Relaxed point defects in ZnAlPSe (R3m)

Each is one defect in a periodic cell, named by the atoms that it adds and removes. Nearby atoms may have rearranged, and its site needn't be the most stable one. Unless it was free, the lattice is the bulk crystal's, which may come from another functional.

C in place of one P atom (Al12CP11Se12Zn12, charge -1), relaxed in r2SCAN:
48
Lattice="-7.8487 2.2657 -6.4458 -1.9622 -7.93 -6.4458 -9.8109 1.1329 6.4458" pbc="T T T"
Zn -9.813 -5.667 -12.52
C -9.809 -5.665 -10.493
Al -9.807 -3.732 -9.963
Se -9.809 -3.43 -7.476
Se -3.871 -6.825 -7.372
Se -13.733 -3.403 -7.412
Se -5.893 -3.397 -7.397
Se -7.85 0.062 -7.376
Zn -7.885 -4.557 -6.452
Zn -11.749 -4.542 -6.45
Zn -3.932 -4.548 -6.45
Zn -9.792 -1.167 -6.489
Zn -15.71 -4.521 -6.443
Zn -5.911 -1.127 -6.449
P -3.888 -4.581 -4.115
P -15.771 -4.539 -4.103
P -11.789 -4.516 -4.108
P -7.866 -4.541 -4.109
P -17.701 -1.194 -4.103
P -13.73 -1.129 -4.126
P -9.771 -1.058 -4.145
P -5.907 -1.077 -4.113
P -11.683 2.263 -4.143
Al -9.512 1.303 -3.524
Al -6.174 1.303 -3.517
Al -13.77 -5.654 -3.379
Al -9.834 -5.68 -3.376
Al -5.877 -5.669 -3.429
Al -15.701 -2.269 -3.409
Al -7.848 -2.254 -3.43
Al -3.926 -2.269 -3.437
Al -11.731 -2.22 -3.425
Al -13.673 1.148 -3.426
Se -11.764 -2.259 -0.981
Se -7.852 -2.258 -0.968
Se -3.914 -2.262 -0.99
Se -13.728 1.136 -0.983
Se -5.908 1.144 -1.03
Se -9.782 1.153 -1.022
Se -9.86 -5.694 -0.924
Zn -9.806 -3.414 0.004
Zn -5.882 -3.395 -0.025
Zn -11.747 0.018 -0.036
Zn -7.848 0.028 -0.009
Zn -3.939 0.028 -0.04
P -11.761 0.009 2.312
P -7.844 -0.024 2.335
Al -9.823 -1.168 3.065

C in place of one P atom (Al12CP11Se12Zn12, charge +1), loosely relaxed in r2SCAN:
48
Lattice="-7.8487 2.2657 -6.4458 -1.9622 -7.93 -6.4458 -9.8109 1.1329 6.4458" pbc="T T T"
C -9.616 -5.782 -9.707
Al -9.72 -3.719 -9.692
Se -8.557 -6.378 -7.9
Se -3.982 -6.732 -7.445
Se -5.872 -3.475 -7.427
Se -13.732 -3.363 -7.428
Se -7.847 -0.06 -7.425
Se -9.892 -3.233 -7.312
Zn -15.629 -4.577 -6.515
Zn -7.939 -4.407 -6.487
Zn -5.875 -1.226 -6.48
Zn -11.795 -4.481 -6.399
Zn -3.893 -4.49 -6.366
Zn -9.894 -1.001 -6.369
P -7.813 -4.564 -4.172
P -15.701 -4.547 -4.198
P -5.857 -1.185 -4.16
P -3.801 -4.648 -4.056
P -11.76 -4.51 -4.074
P -17.676 -1.258 -4.091
P -13.7 -1.149 -4.113
P -9.738 -1.024 -4.05
P -11.589 2.242 -4.011
Al -5.962 1.149 -3.727
Al -13.749 -5.677 -3.484
Al -9.778 -5.682 -3.478
Al -5.832 -5.658 -3.423
Al -15.66 -2.295 -3.43
Al -7.83 -2.289 -3.43
Al -3.872 -2.325 -3.426
Al -11.71 -2.22 -3.392
Al -13.639 1.113 -3.429
Al -9.474 1.223 -3.185
Se -9.732 -5.633 -1.007
Se -11.772 -2.277 -0.956
Se -7.867 -2.255 -0.969
Se -4.006 -2.216 -0.984
Se -13.78 1.104 -0.998
Se -9.97 1.163 -0.82
Zn -9.825 -3.38 0.029
Zn -5.939 -3.394 0.015
Zn -11.888 -0.046 0.028
Zn -7.987 0.013 -0.028
Zn -3.579 -0.198 0.181
P -11.74 -0.036 2.349
P -7.788 -0.042 2.296
Al -9.775 -1.226 2.986
Zn -9.79 1.143 5.713

Pd in place of one Al atom (Al11P12PdSe12Zn12, charge -1, atomic moments summing to 1.4 μB), relaxed in r2SCAN:
48
Lattice="-7.8487 2.2657 -6.4458 -1.9622 -7.93 -6.4458 -9.8109 1.1329 6.4458" pbc="T T T"
P -9.807 -5.664 -10.549
Al -9.818 -3.394 -9.847
Se -3.91 -6.799 -7.395
Se -13.746 -3.404 -7.41
Se -9.812 -3.397 -7.41
Se -5.885 -3.41 -7.401
Se -7.831 0.002 -7.392
Zn -15.74 -4.52 -6.458
Zn -19.58 -4.514 -6.445
Zn -11.782 -4.51 -6.405
Zn -7.859 -4.545 -6.432
Zn -9.806 -1.131 -6.444
P -7.894 -4.561 -4.114
P -15.706 -4.538 -4.117
P -3.936 -4.526 -4.113
P -11.807 -4.424 -4.092
P -17.668 -1.14 -4.116
P -13.75 -1.142 -4.119
P -9.809 -1.12 -4.11
P -5.885 -1.149 -4.112
P -11.758 2.255 -4.109
Pd -9.923 -5.73 -3.539
Al -5.925 -5.66 -3.412
Al -13.706 -5.621 -3.404
Al -15.704 -2.272 -3.406
Al -7.861 -2.307 -3.413
Al -3.899 -2.254 -3.409
Al -11.795 -2.23 -3.407
Al -13.715 1.094 -3.407
Al -9.798 1.136 -3.383
Al -5.884 1.121 -3.403
Se -9.809 -5.666 -0.99
Se -7.855 -2.277 -0.966
Se -3.922 -2.27 -0.965
Se -11.764 -2.247 -0.955
Se -13.709 1.125 -0.955
Se -5.879 1.122 -0.967
Se -9.779 1.146 -0.934
Zn -13.718 -3.4 -0.004
Zn -9.818 -3.444 -0.012
Zn -5.9 -3.41 -0.006
Zn -15.677 -0.006 -0.003
Zn -11.749 0.008 0.024
Zn -7.827 -0.026 0.039
Zn -3.917 -0.005 0.004
P -7.771 -0.084 2.352
P -11.737 0.017 2.355
Al -9.755 -1.133 3.044

Pd in place of one Al atom (Al11P12PdSe12Zn12, charge +1), loosely relaxed in r2SCAN:
48
Lattice="-7.8487 2.2657 -6.4458 -1.9622 -7.93 -6.4458 -9.8109 1.1329 6.4458" pbc="T T T"
P -9.771 -5.648 -10.567
Al -9.837 -3.382 -9.856
Se -3.913 -6.788 -7.389
Se -13.744 -3.419 -7.374
Se -9.81 -3.386 -7.407
Se -5.924 -3.43 -7.383
Se -7.824 -0.007 -7.39
Zn -15.73 -4.562 -6.486
Zn -7.897 -4.573 -6.46
Zn -11.745 -4.518 -6.416
Zn -3.943 -4.53 -6.436
Zn -5.879 -1.164 -6.44
Zn -13.732 -1.147 -6.449
Zn -9.811 -1.125 -6.442
P -15.695 -4.554 -4.136
P -7.954 -4.608 -4.097
P -3.975 -4.532 -4.104
P -11.749 -4.367 -4.052
P -13.773 -1.165 -4.118
P -5.905 -1.192 -4.108
P -17.668 -1.128 -4.135
P -9.811 -1.102 -4.107
P -11.734 2.23 -4.106
Pd -9.958 -5.756 -3.532
Al -5.929 -5.722 -3.372
Al -13.703 -5.643 -3.382
Al -15.731 -2.294 -3.396
Al -7.909 -2.295 -3.371
Al -3.909 -2.266 -3.393
Al -11.799 -2.155 -3.369
Al -13.645 1.041 -3.374
Al -9.761 1.148 -3.385
Al -5.881 1.086 -3.414
Se -9.818 -5.675 -1.057
Se -3.92 -2.274 -0.957
Se -5.865 1.108 -0.966
Se -7.857 -2.284 -0.927
Se -11.795 -2.242 -0.936
Se -13.713 1.092 -0.94
Se -9.76 1.154 -0.919
Zn -9.847 -3.422 -0.038
Zn -11.734 0.013 0.03
Zn -7.811 -0.004 0.021
Zn -3.909 -0.022 0.005
P -7.683 -0.069 2.386
P -11.73 0.017 2.356
Al -9.766 -1.122 3.063
Zn -9.808 1.125 6.424

Pd in place of one Al atom (Al11P12PdSe12Zn12, charge +3), relaxed in r2SCAN:
48
Lattice="-7.8487 2.2657 -6.4458 -1.9622 -7.93 -6.4458 -9.8109 1.1329 6.4458" pbc="T T T"
P -9.794 -5.645 -10.53
Al -9.836 -3.373 -9.854
Se -3.921 -6.791 -7.39
Se -9.802 -3.375 -7.402
Se -5.898 -3.394 -7.388
Se -7.853 0.006 -7.393
Se -13.732 -3.396 -7.348
Zn -11.724 -4.553 -6.505
Zn -7.859 -4.525 -6.51
Zn -9.835 -1.114 -6.457
Zn -15.669 -4.576 -6.449
Zn -3.951 -4.531 -6.446
Zn -13.72 -1.125 -6.422
Zn -5.906 -1.139 -6.445
Zn -7.912 2.229 -6.418
P -11.695 -4.585 -4.128
P -15.67 -4.528 -4.111
P -7.873 -4.529 -4.13
P -3.961 -4.519 -4.116
P -5.903 -1.152 -4.116
P -17.652 -1.101 -4.109
P -13.746 -1.132 -4.099
P -9.824 -1.116 -4.123
P -11.777 2.263 -4.119
Al -13.733 -5.732 -3.374
Al -5.874 -5.718 -3.357
Al -15.703 -2.26 -3.398
Al -3.96 -2.274 -3.382
Al -11.762 -2.235 -3.384
Al -7.897 -2.206 -3.357
Al -13.713 1.138 -3.385
Al -9.817 1.141 -3.425
Al -5.884 1.116 -3.407
Pd -9.766 -5.635 -3.32
Se -11.793 -2.286 -0.959
Se -3.931 -2.253 -0.954
Se -13.767 1.13 -0.961
Se -9.829 1.136 -0.969
Se -5.873 1.146 -0.955
Se -9.836 -5.676 -0.887
Se -7.845 -2.253 -0.902
Zn -7.855 0.064 -0.063
Zn -9.834 -3.345 -0.001
Zn -11.798 -0.01 -0.047
Zn -3.93 -0.004 -0.008
P -11.811 -0.011 2.291
P -7.869 0.1 2.318
Al -9.88 -1.085 3.07

Pd in place of one Al atom (Al11P12PdSe12Zn12, charge -3), loosely relaxed in r2SCAN:
48
Lattice="-7.8487 2.2657 -6.4458 -1.9622 -7.93 -6.4458 -9.8109 1.1329 6.4458" pbc="T T T"
P -9.844 -5.686 -10.491
Al -9.803 -3.409 -9.806
Se -3.904 -6.811 -7.372
Se -13.766 -3.404 -7.431
Se -9.822 -3.411 -7.381
Se -5.842 -3.376 -7.403
Se -7.843 0.013 -7.374
Zn -19.536 -4.493 -6.381
Zn -15.78 -4.482 -6.397
Zn -11.839 -4.518 -6.366
Zn -7.821 -4.518 -6.401
Zn -13.766 -1.159 -6.44
Zn -9.8 -1.141 -6.422
P -15.715 -4.535 -4.057
P -11.788 -4.534 -4.094
P -7.848 -4.533 -4.132
P -3.891 -4.523 -4.098
P -17.668 -1.153 -4.055
P -9.809 -1.153 -4.091
P -13.721 -1.127 -4.106
P -5.861 -1.112 -4.094
P -11.787 2.271 -4.087
Pd -9.835 -5.68 -3.58
Al -13.695 -5.609 -3.407
Al -5.929 -5.602 -3.446
Al -15.67 -2.254 -3.395
Al -11.791 -2.342 -3.441
Al -7.814 -2.339 -3.443
Al -3.89 -2.249 -3.402
Al -9.846 1.108 -3.364
Al -5.889 1.142 -3.36
Al -13.81 1.151 -3.44
Se -11.738 -2.266 -0.959
Se -7.865 -2.298 -0.981
Se -3.923 -2.269 -0.954
Se -13.71 1.158 -0.959
Se -9.816 -5.672 -0.935
Se -9.804 1.129 -0.931
Se -5.894 1.123 -0.936
Zn -9.811 -3.501 0.049
Zn -13.691 -3.401 0.006
Zn -15.666 0.033 0.01
Zn -11.775 -0.007 0.024
Zn -3.92 0.005 0.028
Zn -7.856 -0.071 0.08
P -11.747 0.011 2.366
P -7.857 -0.013 2.352
Al -9.74 -1.131 3.038

Pd in place of one Al atom (Al11P12PdSe12Zn12, charge -2, atomic moments summing to 0.6 μB), relaxed in r2SCAN:
48
Lattice="-7.8487 2.2657 -6.4458 -1.9622 -7.93 -6.4458 -9.8109 1.1329 6.4458" pbc="T T T"
P -9.809 -5.671 -10.498
Al -9.811 -3.386 -9.84
Se -3.891 -6.801 -7.383
Se -13.767 -3.397 -7.446
Se -9.807 -3.387 -7.415
Se -5.841 -3.388 -7.423
Se -7.822 0.015 -7.381
Zn -7.82 -4.519 -6.464
Zn -19.553 -4.504 -6.38
Zn -15.757 -4.502 -6.426
Zn -11.8 -4.482 -6.419
Zn -9.794 -1.127 -6.442
P -7.919 -4.579 -4.182
P -15.684 -4.545 -4.087
P -3.931 -4.522 -4.112
P -11.784 -4.435 -4.132
P -5.875 -1.152 -4.112
P -17.657 -1.128 -4.088
P -13.73 -1.137 -4.125
P -9.805 -1.121 -4.109
P -11.753 2.253 -4.108
Pd -9.93 -5.738 -3.589
Al -5.958 -5.64 -3.452
Al -7.856 -2.35 -3.454
Al -13.667 -5.608 -3.399
Al -15.682 -2.266 -3.415
Al -11.786 -2.26 -3.421
Al -3.884 -2.249 -3.412
Al -13.731 1.108 -3.422
Al -9.801 1.131 -3.358
Al -5.869 1.118 -3.391
Se -7.86 -2.307 -1.003
Se -3.917 -2.27 -0.968
Se -11.739 -2.247 -0.957
Se -13.695 1.136 -0.959
Se -5.87 1.119 -0.966
Se -9.823 -5.687 -0.921
Se -9.774 1.146 -0.92
Zn -9.809 -3.488 0.019
Zn -13.694 -3.395 -0.005
Zn -5.907 -3.416 -0.015
Zn -7.815 -0.068 0.03
Zn -15.66 0.009 -0.005
Zn -11.745 0.009 0.028
Zn -3.906 -0.001 0.005
P -7.766 -0.066 2.317
P -11.722 0.021 2.363
Al -9.721 -1.115 3.047

Pd in place of one Al atom (Al11P12PdSe12Zn12, atomic moments summing to 0.7 μB), relaxed in r2SCAN:
48
Lattice="-7.8487 2.2657 -6.4458 -1.9622 -7.93 -6.4458 -9.8109 1.1329 6.4458" pbc="T T T"
Zn -9.798 -5.667 -12.87
P -9.782 -5.649 -10.538
Al -9.83 -3.373 -9.856
Se -3.908 -6.791 -7.384
Se -13.758 -3.404 -7.402
Se -9.815 -3.372 -7.421
Se -5.904 -3.412 -7.407
Se -7.828 -0.001 -7.384
Zn -7.879 -4.55 -6.486
Zn -15.746 -4.541 -6.475
Zn -11.761 -4.488 -6.419
Zn -3.931 -4.525 -6.447
Zn -9.813 -1.119 -6.443
P -7.964 -4.602 -4.154
P -15.68 -4.549 -4.13
P -3.97 -4.526 -4.114
P -11.755 -4.356 -4.083
P -13.766 -1.153 -4.129
P -5.903 -1.178 -4.114
P -17.663 -1.114 -4.132
P -9.811 -1.093 -4.108
P -11.736 2.24 -4.106
Pd -9.971 -5.761 -3.564
Al -5.951 -5.695 -3.401
Al -13.682 -5.625 -3.378
Al -15.721 -2.282 -3.409
Al -7.904 -2.312 -3.404
Al -3.904 -2.256 -3.405
Al -11.797 -2.16 -3.378
Al -13.654 1.055 -3.38
Al -5.872 1.101 -3.41
Al -9.766 1.155 -3.364
Se -9.843 -5.691 -1.007
Se -7.865 -2.29 -0.96
Se -3.922 -2.267 -0.968
Se -5.861 1.111 -0.975
Se -11.78 -2.237 -0.941
Se -13.704 1.105 -0.943
Se -9.76 1.158 -0.912
Zn -9.838 -3.447 -0.03
Zn -5.893 -3.403 -0.016
Zn -15.682 -0.017 0
Zn -11.731 0.017 0.031
Zn -7.799 -0.023 0.022
Zn -3.909 -0.014 0.006
P -7.686 -0.078 2.359
P -11.726 0.025 2.359
Al -9.748 -1.11 3.067

Pd in place of one Al atom (Al11P12PdSe12Zn12, charge +2, atomic moments summing to 0.6 μB), relaxed in r2SCAN:
48
Lattice="-7.8487 2.2657 -6.4458 -1.9622 -7.93 -6.4458 -9.8109 1.1329 6.4458" pbc="T T T"
P -9.784 -5.66 -10.548
Al -9.83 -3.39 -9.859
Se -3.915 -6.798 -7.386
Se -13.737 -3.414 -7.361
Se -9.804 -3.385 -7.408
Se -5.909 -3.424 -7.384
Se -7.832 -0.01 -7.39
Zn -15.689 -4.584 -6.455
Zn -7.881 -4.559 -6.496
Zn -11.731 -4.541 -6.468
Zn -9.818 -1.125 -6.451
Zn -3.939 -4.537 -6.444
Zn -5.885 -1.164 -6.444
Zn -13.723 -1.144 -6.433
Zn -7.885 2.229 -6.44
P -7.892 -4.564 -4.123
P -15.675 -4.549 -4.114
P -11.726 -4.492 -4.096
P -3.959 -4.535 -4.113
P -13.755 -1.154 -4.105
P -5.901 -1.176 -4.115
P -17.656 -1.12 -4.117
P -9.814 -1.119 -4.118
P -11.756 2.242 -4.114
Al -13.717 -5.706 -3.372
Pd -9.822 -5.679 -3.391
Al -5.89 -5.726 -3.364
Al -15.712 -2.284 -3.395
Al -7.896 -2.251 -3.364
Al -3.935 -2.28 -3.39
Al -11.775 -2.214 -3.383
Al -13.687 1.092 -3.386
Al -9.793 1.134 -3.403
Al -5.879 1.096 -3.413
Se -11.791 -2.267 -0.952
Se -3.923 -2.276 -0.959
Se -13.738 1.104 -0.955
Se -5.861 1.118 -0.963
Se -9.822 -5.68 -0.94
Se -7.848 -2.279 -0.916
Se -9.79 1.138 -0.944
Zn -9.841 -3.378 -0.012
Zn -11.762 0 -0.009
Zn -7.826 0.023 -0.034
Zn -3.915 -0.028 -0.001
P -11.772 -0.01 2.322
P -7.785 0.009 2.342
Al -9.827 -1.111 3.071

Li in place of one Zn atom (Al12LiP12Se12Zn11, charge +1), loosely relaxed in r2SCAN:
48
Lattice="-7.8487 2.2657 -6.4458 -1.9622 -7.93 -6.4458 -9.8109 1.1329 6.4458" pbc="T T T"
P -10.179 -5.446 -10.675
Al -9.89 -3.225 -9.814
Se -7.817 -0.209 -7.473
Se -5.745 -3.588 -7.431
Se -9.792 -3.433 -7.408
Se -13.674 -3.343 -7.387
Zn -15.653 -4.481 -6.565
Zn -11.757 -4.54 -6.469
Zn -7.797 -4.538 -6.494
Zn -5.869 -1.313 -6.526
Zn -9.827 -1.146 -6.474
Se -3.343 -7.159 -6.393
Zn -3.783 -4.659 -6.303
P -15.769 -4.492 -4.204
P -7.881 -4.493 -4.169
P -17.684 -1.144 -4.155
P -5.973 -1.11 -4.193
P -11.787 -4.503 -4.11
P -13.779 -1.102 -4.121
P -9.878 -1.101 -4.135
P -4.009 -4.398 -4.016
P -11.936 2.325 -4.021
Al -13.773 -5.651 -3.87
Al -5.945 1.141 -3.536
Al -9.799 -5.662 -3.432
Al -5.946 -5.592 -3.364
Al -15.712 -2.247 -3.412
Al -11.828 -2.228 -3.405
Al -7.915 -2.239 -3.426
Al -4.005 -2.144 -3.374
Al -13.845 1.144 -3.37
Al -10.011 1.143 -3.374
Se -5.829 1.15 -1.076
Se -9.698 -5.589 -1.049
Se -11.767 -2.302 -0.964
Se -7.828 -2.231 -0.994
Se -9.801 1.126 -0.956
Se -3.909 -2.184 -0.947
Se -13.758 1.12 -0.942
Zn -9.766 -3.389 -0.039
Zn -5.882 -3.335 -0.005
Zn -11.791 -0.041 -0.038
Zn -7.784 0.014 -0.042
Li -16.907 2.935 -0.021
Zn -3.828 -0.007 0.137
P -11.799 -0.013 2.328
P -7.906 0.018 2.289
Al -9.814 -1.157 3.031

Li in place of one Zn atom (Al23LiP23Se23Zn22, charge -1), relaxed in r2SCAN:
92
Lattice="0 2.2657 12.8917 11.773 -2.2657 6.4458 9.8109 10.1957 0" pbc="T T T"
P 3.917 -0.005 2.332
P 5.881 3.4 2.333
P 7.851 6.803 2.328
P 9.81 10.193 2.358
Al 3.913 2.259 3.033
Al 7.841 2.263 3.04
Al 5.893 5.669 3.033
Al 9.809 5.667 3.033
Al 11.737 9.08 3.047
Se 9.806 -1.123 5.47
Se 3.92 2.262 5.478
Se 7.843 2.278 5.481
Se 11.773 2.268 5.49
Se 5.884 5.67 5.476
Se 9.81 5.667 5.477
Se 13.736 5.663 5.489
Se 7.836 9.059 5.496
Se 11.782 9.058 5.498
Se 15.688 9.061 5.486
Zn 5.884 1.131 6.443
Zn 9.802 1.1 6.433
Zn 13.739 1.101 6.436
Zn 3.928 4.526 6.435
Zn 7.846 4.538 6.441
Zn 11.768 4.525 6.444
Zn 15.706 4.536 6.446
Zn 9.807 7.933 6.439
Zn 17.689 7.959 6.437
Zn 1.953 1.13 6.455
Zn 13.733 7.927 6.456
P 1.959 1.137 8.787
P 5.882 1.13 8.779
P 9.815 1.127 8.778
P 13.726 1.13 8.781
P 3.934 4.537 8.763
P 7.85 4.531 8.776
P 11.769 4.528 8.779
P 15.694 4.53 8.783
P 9.81 7.916 8.769
P 13.74 7.925 8.791
P 17.662 7.929 8.781
Al 7.85 -0.003 9.484
Al 11.769 -0.043 9.496
Al 1.975 3.407 9.515
Al 5.885 3.397 9.485
Al 9.807 3.385 9.485
Al 13.73 3.389 9.485
Al 7.847 6.795 9.491
Al 11.77 6.793 9.491
Al 15.705 6.797 9.494
Al 19.652 6.815 9.491
Al 9.811 10.177 9.515
Al 13.725 10.196 9.494
Se 7.854 -0.003 11.928
Se 11.772 0.014 11.946
Se 1.971 3.405 11.916
Se 5.89 3.396 11.923
Se 9.819 3.401 11.928
Se 13.736 3.393 11.927
Se 7.843 6.793 11.929
Se 11.777 6.788 11.932
Se 15.697 6.794 11.938
Se 9.816 10.19 11.913
Se 13.739 10.194 11.934
Zn 3.896 2.284 12.879
Zn 7.848 2.268 12.88
Zn 11.773 2.265 12.91
Zn 5.883 5.66 12.888
Zn 9.805 5.667 12.891
Zn 13.732 5.655 12.891
Zn 17.659 5.663 12.903
Zn 7.883 9.08 12.876
Zn 11.74 9.076 12.878
Zn 15.696 9.065 12.895
Zn 19.626 9.058 12.905
P 7.836 2.269 15.209
P 11.773 2.265 15.238
P 9.81 5.661 15.227
P 13.733 5.664 15.227
P 17.654 5.664 15.235
P 11.772 9.067 15.224
P 15.697 9.06 15.231
P 19.625 9.066 15.237
Al 5.875 1.136 15.934
Al 11.77 4.525 15.944
Al 15.694 4.528 15.942
Al 13.726 7.933 15.935
Al 17.664 7.934 15.944
Al 9.793 1.143 15.962
Se 15.698 4.54 18.382
Se 17.663 7.939 18.382
Li 11.776 0.004 19.276

As in place of one Se atom (Al23AsP23Se22Zn23, charge -1), relaxed in r2SCAN:
92
Lattice="0 2.2657 12.8917 11.773 -2.2657 6.4458 9.8109 10.1957 0" pbc="T T T"
P 3.918 -0.001 2.323
P 5.886 3.398 2.331
P 7.836 6.791 2.333
P 9.807 10.21 2.336
Al 3.922 2.262 3.034
Al 7.848 2.264 3.036
Al 5.888 5.666 3.046
Al 9.808 5.673 3.023
Al 11.759 9.055 3.029
Se 9.811 -1.113 5.491
Se 3.918 2.266 5.474
Se 7.841 2.281 5.479
Se 11.77 2.272 5.486
Se 5.884 5.667 5.491
Se 9.81 5.662 5.468
Se 13.734 5.67 5.496
Se 7.857 9.066 5.483
Se 11.77 9.064 5.477
Se 15.693 9.068 5.483
Zn 5.882 1.142 6.44
Zn 9.799 1.135 6.441
Zn 13.729 1.124 6.444
Zn 3.924 4.524 6.449
Zn 7.854 4.541 6.445
Zn 11.766 4.538 6.444
Zn 15.705 4.534 6.443
Zn 9.813 7.917 6.449
Zn 17.67 7.923 6.43
Zn 1.958 1.128 6.455
Zn 13.728 7.94 6.457
P 1.963 1.133 8.777
P 5.885 1.135 8.774
P 9.807 1.133 8.777
P 13.732 1.133 8.781
P 3.925 4.529 8.784
P 7.854 4.53 8.78
P 11.771 4.53 8.781
P 15.696 4.531 8.782
P 9.812 7.927 8.773
P 13.733 7.93 8.792
P 17.662 7.927 8.773
Al 7.843 -0.004 9.482
Al 11.768 -0.004 9.493
Al 1.961 3.388 9.505
Al 5.889 3.398 9.488
Al 9.81 3.394 9.495
Al 13.732 3.397 9.491
Al 7.859 6.798 9.502
Al 11.761 6.797 9.504
Al 15.698 6.799 9.492
Al 19.63 6.789 9.482
Al 9.807 10.195 9.55
Al 13.727 10.201 9.5
Se 7.852 -0.006 11.921
Se 11.778 0.011 11.935
Se 1.956 3.411 11.937
Se 5.882 3.399 11.928
Se 9.809 3.401 11.935
Se 13.741 3.397 11.932
Se 7.84 6.801 11.935
Se 11.792 6.793 11.938
Se 15.706 6.794 11.935
As 9.815 10.201 11.933
Se 13.745 10.187 11.933
Zn 3.911 2.258 12.873
Zn 7.84 2.257 12.884
Zn 11.774 2.274 12.9
Zn 5.896 5.669 12.886
Zn 9.81 5.685 12.878
Zn 13.733 5.666 12.897
Zn 17.672 5.669 12.905
Zn 7.938 9.121 12.87
Zn 11.687 9.118 12.871
Zn 15.689 9.065 12.891
Zn 19.624 9.069 12.896
Zn 9.803 12.362 12.873
P 7.844 2.264 15.22
P 11.771 2.265 15.234
P 9.811 5.664 15.218
P 13.738 5.663 15.234
P 17.665 5.668 15.238
P 11.785 9.054 15.226
P 15.698 9.063 15.227
P 19.619 9.067 15.219
Al 5.878 1.134 15.931
Al 9.804 1.125 15.948
Al 11.769 4.53 15.935
Al 15.701 4.53 15.94
Al 13.731 7.933 15.943
Al 17.664 7.939 15.949
Se 15.696 4.533 18.381
Se 17.654 7.925 18.382

Ge in place of one P atom (Al12GeP11Se12Zn12, charge +1), loosely relaxed in r2SCAN:
48
Lattice="-7.8487 2.2657 -6.4458 -1.9622 -7.93 -6.4458 -9.8109 1.1329 6.4458" pbc="T T T"
Ge -9.805 -5.655 -10.335
Al -9.805 -3.245 -9.88
Se -3.984 -6.758 -7.365
Se -13.736 -3.406 -7.404
Se -9.813 -3.433 -7.425
Se -5.912 -3.401 -7.405
Se -7.858 -0.061 -7.371
Zn -9.879 -1.179 -6.451
Zn -15.663 -4.578 -6.45
Zn -7.867 -4.553 -6.438
Zn -11.781 -4.536 -6.444
P -15.629 -4.535 -4.118
P -11.756 -4.548 -4.103
P -7.85 -4.536 -4.098
P -3.954 -4.497 -4.114
P -9.847 -1.202 -4.128
P -5.873 -1.173 -4.117
P -17.625 -1.082 -4.116
P -13.743 -1.14 -4.116
P -11.85 2.264 -4.135
Al -9.954 1.05 -3.468
Al -13.697 -5.673 -3.413
Al -9.799 -5.659 -3.402
Al -5.885 -5.672 -3.396
Al -15.691 -2.267 -3.399
Al -11.798 -2.288 -3.401
Al -7.85 -2.266 -3.395
Al -3.925 -2.265 -3.404
Al -13.769 1.121 -3.411
Al -5.751 1.064 -3.445
Se -7.854 -2.262 -0.959
Se -3.938 -2.28 -0.971
Se -11.782 -2.248 -0.963
Se -13.727 1.121 -0.972
Se -5.922 1.137 -0.988
Se -9.797 1.15 -0.997
Se -9.785 -5.652 -0.898
Zn -5.908 -3.415 -0.003
Zn -13.747 -3.324 0.015
Zn -9.833 -3.341 -0.001
Zn -15.652 -0.018 0.011
Zn -11.766 0.011 -0.009
Zn -7.874 -0.006 -0.003
Zn -3.997 -0.04 -0.018
P -11.769 -0.001 2.338
P -7.86 0.022 2.34
Al -9.799 -1.105 3.03
Zn -9.854 1.11 6.033

Ge in place of one P atom (Al12GeP11Se12Zn12, charge +3), loosely relaxed in r2SCAN:
48
Lattice="-7.8487 2.2657 -6.4458 -1.9622 -7.93 -6.4458 -9.8109 1.1329 6.4458" pbc="T T T"
Ge -9.744 -5.625 -10.075
Al -9.857 -3.148 -9.829
Se -3.978 -6.742 -7.379
Se -13.72 -3.381 -7.401
Se -9.781 -3.39 -7.413
Se -5.855 -3.379 -7.424
Se -7.824 -0.065 -7.384
Zn -15.648 -4.569 -6.471
Zn -7.806 -4.496 -6.456
Zn -9.878 -1.111 -6.451
Zn -11.771 -4.458 -6.432
P -15.657 -4.51 -4.149
P -11.75 -4.531 -4.108
P -7.829 -4.521 -4.131
P -3.97 -4.474 -4.139
P -9.799 -1.177 -4.129
P -5.861 -1.2 -4.141
P -17.615 -1.114 -4.143
P -13.722 -1.125 -4.13
P -11.801 2.297 -4.125
Al -13.72 -5.651 -3.409
Al -9.773 -5.643 -3.43
Al -5.894 -5.638 -3.379
Al -15.687 -2.265 -3.407
Al -11.809 -2.289 -3.397
Al -7.83 -2.286 -3.378
Al -3.902 -2.251 -3.427
Al -5.692 0.966 -3.384
Al -13.774 1.115 -3.397
Al -10.092 0.965 -3.293
Se -9.733 -5.621 -0.953
Se -3.929 -2.263 -0.987
Se -11.739 -2.236 -0.972
Se -7.822 -2.247 -0.956
Se -13.677 1.13 -0.97
Se -5.869 1.167 -0.969
Se -9.735 1.185 -0.945
Zn -5.891 -3.403 -0.019
Zn -13.718 -3.328 -0.005
Zn -9.799 -3.342 -0.02
Zn -3.96 -0.064 0.004
Zn -15.62 -0.015 -0.01
Zn -11.772 -0.021 0.012
Zn -7.794 -0.015 0.007
P -11.732 0.02 2.34
P -7.833 0.021 2.331
Al -9.786 -1.129 3.034
Zn -9.801 1.144 5.745
